Relaxed structures from a DFT study of the reaction GaCH3(g) → GaCH3* (adsorption of a growth species) on clean GaAs(110)

They can include metastable forms and reference structures, such as a clean host or a free molecule. Learned potentials proposed many of the starting structures, and made any amorphous part.

A slab (As30CGa31H15), relaxed in r2SCAN+rVV10 with the first 24 atoms held:
77
Lattice="11.9806 0 0 0 11.2954 0 0 0 27.5" pbc="T T F"
H 0 0.529 6.033
H 3.994 0.529 6.033
H 7.987 0.529 6.033
H 1.997 3.73 6
H 5.99 3.73 6
H 9.984 3.73 6
H 0 6.176 6.033
H 3.994 6.176 6.033
H 7.987 6.176 6.033
H 1.997 9.378 6
H 5.99 9.378 6
H 9.984 9.378 6
As 0 1.412 7.282
As 3.994 1.412 7.282
As 7.987 1.412 7.282
Ga 1.997 2.824 7.282
Ga 5.99 2.824 7.282
Ga 9.984 2.824 7.282
As 0 7.06 7.282
As 3.994 7.06 7.282
As 7.987 7.06 7.282
Ga 1.997 8.472 7.282
Ga 5.99 8.472 7.282
Ga 9.984 8.472 7.282
Ga 0 5.579 9.249
Ga 3.994 5.566 9.233
Ga 7.987 5.566 9.233
Ga 0 11.227 9.248
Ga 3.982 11.22 9.244
Ga 7.999 11.22 9.244
As 1.99 4.155 9.302
As 5.99 4.154 9.279
As 9.99 4.155 9.302
As 1.989 9.809 9.295
As 5.99 9.824 9.281
As 9.991 9.809 9.295
Ga 5.99 2.689 11.21
As 3.992 6.994 11.234
As 7.988 6.994 11.234
As 0 1.275 11.304
As 3.98 1.297 11.274
As 8.001 1.297 11.275
Ga 1.988 2.72 11.27
Ga 9.993 2.72 11.27
As 0 6.985 11.278
Ga 1.999 8.409 11.282
Ga 5.99 8.419 11.254
Ga 9.981 8.409 11.281
As 5.99 4.108 13.141
Ga 4.039 5.543 13.21
Ga 7.942 5.543 13.21
As 5.99 9.892 13.246
As 2.005 4.166 13.256
As 9.976 4.165 13.256
Ga 0 5.563 13.299
As 2.045 9.8 13.324
As 9.936 9.8 13.324
Ga 4.007 0.044 13.425
Ga 7.974 0.044 13.425
Ga 0 11.188 13.393
Ga 5.99 8.047 14.752
Ga 2.014 2.347 14.86
Ga 9.966 2.348 14.86
Ga 1.979 7.923 14.86
Ga 10.001 7.923 14.86
Ga 5.99 2.85 15.227
As 4.082 6.736 15.399
As 7.899 6.735 15.399
As 0 1.168 15.5
As 4.058 1.293 15.539
As 7.923 1.293 15.539
As 0 6.701 15.519
Ga 5.989 4.919 16.665
H 5.999 6.792 18.432
C 5.988 5.704 18.466
H 5.095 5.372 18.998
H 6.871 5.355 19.005

A slab (As30CGa31H15), relaxed in r2SCAN+rVV10 with the first 24 atoms held:
77
Lattice="11.9806 0 0 0 11.2954 0 0 0 27.5" pbc="T T F"
H 0 0.529 6.033
H 3.994 0.529 6.033
H 7.987 0.529 6.033
H 1.997 3.73 6
H 5.99 3.73 6
H 9.984 3.73 6
H 0 6.176 6.033
H 3.994 6.176 6.033
H 7.987 6.176 6.033
H 1.997 9.378 6
H 5.99 9.378 6
H 9.984 9.378 6
As 0 1.412 7.282
As 3.994 1.412 7.282
As 7.987 1.412 7.282
Ga 1.997 2.824 7.282
Ga 5.99 2.824 7.282
Ga 9.984 2.824 7.282
As 0 7.06 7.282
As 3.994 7.06 7.282
As 7.987 7.06 7.282
Ga 1.997 8.472 7.282
Ga 5.99 8.472 7.282
Ga 9.984 8.472 7.282
Ga 0 5.566 9.232
Ga 3.994 5.579 9.249
Ga 7.987 5.566 9.233
Ga 0.012 11.22 9.244
Ga 3.994 11.227 9.248
Ga 7.975 11.22 9.244
As 2.003 4.155 9.302
As 5.984 4.155 9.302
As 9.984 4.154 9.279
As 2.004 9.809 9.295
As 5.983 9.809 9.295
As 9.984 9.824 9.282
Ga 9.983 2.689 11.21
As 0.001 6.995 11.233
As 7.986 6.994 11.235
As 0.014 1.297 11.274
As 3.993 1.275 11.303
As 7.973 1.297 11.274
Ga 2.006 2.72 11.27
Ga 5.981 2.721 11.271
As 3.994 6.985 11.278
Ga 1.995 8.409 11.281
Ga 5.994 8.409 11.282
Ga 9.984 8.419 11.254
As 9.983 4.108 13.141
Ga 8.032 5.543 13.211
Ga 11.935 5.542 13.206
As 9.984 9.893 13.246
As 1.989 4.165 13.256
As 5.998 4.166 13.256
Ga 3.993 5.563 13.299
As 1.949 9.8 13.323
As 6.039 9.803 13.324
Ga 8.001 0.045 13.425
Ga 11.968 0.043 13.423
Ga 3.994 11.189 13.393
Ga 9.978 8.048 14.753
Ga 1.981 2.347 14.861
Ga 6.011 2.348 14.862
Ga 2.014 7.923 14.86
Ga 5.974 7.924 14.859
Ga 9.99 2.85 15.226
As 8.073 6.734 15.401
As 11.888 6.736 15.394
As 3.996 1.168 15.5
As 8.054 1.295 15.541
As 11.92 1.29 15.539
As 3.994 6.702 15.518
Ga 10.019 4.913 16.677
C 10.014 5.664 18.499
H 10.916 6.248 18.677
H 9.142 6.299 18.652
H 9.979 4.838 19.212

A slab (As30CGa31H15), relaxed in r2SCAN+rVV10 with the first 24 atoms held:
77
Lattice="11.9806 0 0 0 11.2954 0 0 0 27.5" pbc="T T F"
H 0 0.529 6.033
H 3.994 0.529 6.033
H 7.987 0.529 6.033
H 1.997 3.73 6
H 5.99 3.73 6
H 9.984 3.73 6
H 0 6.176 6.033
H 3.994 6.176 6.033
H 7.987 6.176 6.033
H 1.997 9.378 6
H 5.99 9.378 6
H 9.984 9.378 6
As 0 1.412 7.282
As 3.994 1.412 7.282
As 7.987 1.412 7.282
Ga 1.997 2.824 7.282
Ga 5.99 2.824 7.282
Ga 9.984 2.824 7.282
As 0 7.06 7.282
As 3.994 7.06 7.282
As 7.987 7.06 7.282
Ga 1.997 8.472 7.282
Ga 5.99 8.472 7.282
Ga 9.984 8.472 7.282
Ga 0.006 5.576 9.248
Ga 3.994 5.571 9.241
Ga 7.985 5.565 9.226
Ga 0 11.226 9.245
Ga 3.983 11.22 9.246
Ga 7.992 11.22 9.243
As 1.996 4.153 9.302
As 5.989 4.155 9.281
As 9.988 4.158 9.3
As 1.991 9.809 9.293
As 5.988 9.819 9.288
As 9.989 9.811 9.293
Ga 5.975 2.703 11.222
As 7.992 7 11.22
As 3.982 1.295 11.281
As 7.985 1.3 11.272
As 11.973 1.289 11.29
Ga 1.99 2.722 11.272
Ga 9.984 2.72 11.264
As 0.015 6.979 11.274
As 3.994 6.982 11.259
Ga 2.011 8.415 11.281
Ga 5.983 8.414 11.265
Ga 9.998 8.397 11.267
As 5.968 4.12 13.161
Ga 7.936 5.53 13.17
As 1.999 4.165 13.259
As 9.978 4.159 13.256
Ga 4.011 5.568 13.282
Ga 11.976 5.57 13.306
As 2.036 9.844 13.297
As 9.954 9.789 13.3
As 5.992 9.852 13.28
Ga 4.028 0.044 13.435
Ga 0 11.209 13.37
Ga 7.989 11.294 13.387
Ga 10.019 2.322 14.844
Ga 10.007 7.924 14.845
Ga 1.969 7.978 14.82
Ga 5.869 7.991 14.792
Ga 2.057 2.359 14.869
Ga 6.068 2.793 15.198
As 7.886 6.752 15.343
As 0.046 1.159 15.499
As 7.994 1.218 15.505
As 0.002 6.735 15.505
As 3.95 6.744 15.48
As 4.103 1.305 15.563
Ga 7.201 4.49 16.629
H 9.436 4.668 17.849
C 8.405 4.534 18.185
H 8.33 3.612 18.761
H 8.15 5.383 18.823

A slab (As30CGa31H15), relaxed in r2SCAN+rVV10 with the first 24 atoms held:
77
Lattice="11.9806 0 0 0 11.2954 0 0 0 27.5" pbc="T T F"
H 0 0.529 6.033
H 3.994 0.529 6.033
H 7.987 0.529 6.033
H 1.997 3.73 6
H 5.99 3.73 6
H 9.984 3.73 6
H 0 6.176 6.033
H 3.994 6.176 6.033
H 7.987 6.176 6.033
H 1.997 9.378 6
H 5.99 9.378 6
H 9.984 9.378 6
As 0 1.412 7.282
As 3.994 1.412 7.282
As 7.987 1.412 7.282
Ga 1.997 2.824 7.282
Ga 5.99 2.824 7.282
Ga 9.984 2.824 7.282
As 0 7.06 7.282
As 3.994 7.06 7.282
As 7.987 7.06 7.282
Ga 1.997 8.472 7.282
Ga 5.99 8.472 7.282
Ga 9.984 8.472 7.282
Ga 0 5.566 9.232
Ga 3.994 5.579 9.249
Ga 7.987 5.566 9.233
Ga 0.012 11.22 9.244
Ga 3.994 11.227 9.248
Ga 7.975 11.22 9.244
As 2.003 4.155 9.302
As 5.984 4.155 9.302
As 9.984 4.154 9.279
As 2.004 9.809 9.295
As 5.983 9.809 9.295
As 9.984 9.824 9.282
Ga 9.984 2.689 11.211
As 0.001 6.994 11.233
As 7.986 6.994 11.235
As 0.013 1.297 11.275
As 3.994 1.274 11.303
As 7.973 1.297 11.275
Ga 2.006 2.72 11.27
Ga 5.981 2.72 11.27
As 3.994 6.985 11.278
Ga 1.995 8.408 11.281
Ga 5.994 8.409 11.282
Ga 9.984 8.419 11.254
As 9.984 4.108 13.142
Ga 8.032 5.543 13.212
Ga 11.935 5.542 13.207
As 9.984 9.892 13.246
As 1.989 4.165 13.255
As 5.998 4.166 13.255
Ga 3.994 5.564 13.299
As 1.949 9.799 13.323
As 6.039 9.801 13.324
Ga 8.001 0.045 13.425
Ga 11.968 0.042 13.424
Ga 3.994 11.188 13.393
Ga 9.979 8.047 14.752
Ga 1.982 2.347 14.859
Ga 6.01 2.348 14.86
Ga 2.016 7.922 14.86
Ga 5.974 7.923 14.859
Ga 9.989 2.849 15.228
As 8.072 6.734 15.403
As 11.89 6.736 15.394
As 3.995 1.168 15.5
As 8.053 1.295 15.54
As 11.92 1.291 15.539
As 3.994 6.7 15.519
Ga 10.018 4.919 16.665
H 9.935 6.8 18.417
C 10.036 5.716 18.46
H 10.98 5.466 18.948
H 9.213 5.303 19.046
